Relaxed point defects in NiCu3Al8 (Pm-3m)

Each is one defect in a periodic cell, named by the atoms that it adds and removes. Nearby atoms may have rearranged, and its site needn't be the most stable one. Unless it was free, the lattice is the bulk crystal's, which may come from another functional.

One interstitial H atom (Al32Cu12HNi4), relaxed in r2SCAN with the lattice free:
49
Lattice="-5.7236 -5.7236 -5.7012 -5.7236 -5.7236 5.7012 -5.7236 5.7236 5.7012" pbc="T T T"
Cu -5.721 -2.888 -2.862
Al -10.037 -7.149 -1.4
Al -10.037 -4.335 -1.4
Al -7.123 -4.34 -1.41
Ni -11.444 -5.742 0.047
Cu -8.569 -2.867 -0.017
Cu -2.872 -2.867 -0.017
Ni -5.721 -0.018 -0.012
Al -9.981 -7.205 1.409
Al -9.981 -4.278 1.409
Al -7.111 -4.336 1.391
Al -10.038 -1.409 1.391
Al -7.121 -1.419 1.396
Al -4.32 -1.419 1.396
Al -10.038 1.372 1.391
Al -7.121 1.382 1.396
Al -4.32 1.382 1.396
Al -1.403 1.372 1.391
H -11.444 -5.742 1.545
Cu -8.574 -5.742 2.839
Cu -11.444 -2.872 2.839
Cu -5.721 -2.873 2.849
Cu -8.575 -0.018 2.849
Cu -2.866 -0.018 2.849
Cu -5.721 2.837 2.849
Al -12.845 -7.143 4.286
Al -10.043 -7.143 4.286
Al -12.845 -4.341 4.286
Al -10.043 -4.341 4.286
Al -7.122 -4.34 4.291
Al -12.846 -1.42 4.291
Al -10.042 -1.42 4.291
Al -7.127 -1.425 4.301
Al -10.042 1.383 4.291
Al -7.127 1.389 4.301
Al -7.122 4.303 4.291
Al -4.319 4.303 4.291
Cu -14.293 -2.893 5.684
Cu -8.595 -2.893 5.684
Ni -11.444 -0.018 5.691
Ni -5.721 5.706 5.691
Al -7.184 -1.481 7.11
Al -12.835 -1.424 7.092
Al -10.054 -1.424 7.092
Al -10.054 1.388 7.092
Al -7.184 1.445 7.11
Al -7.126 4.315 7.092
Cu -8.59 -0.018 8.54
Al -10.043 1.384 9.993
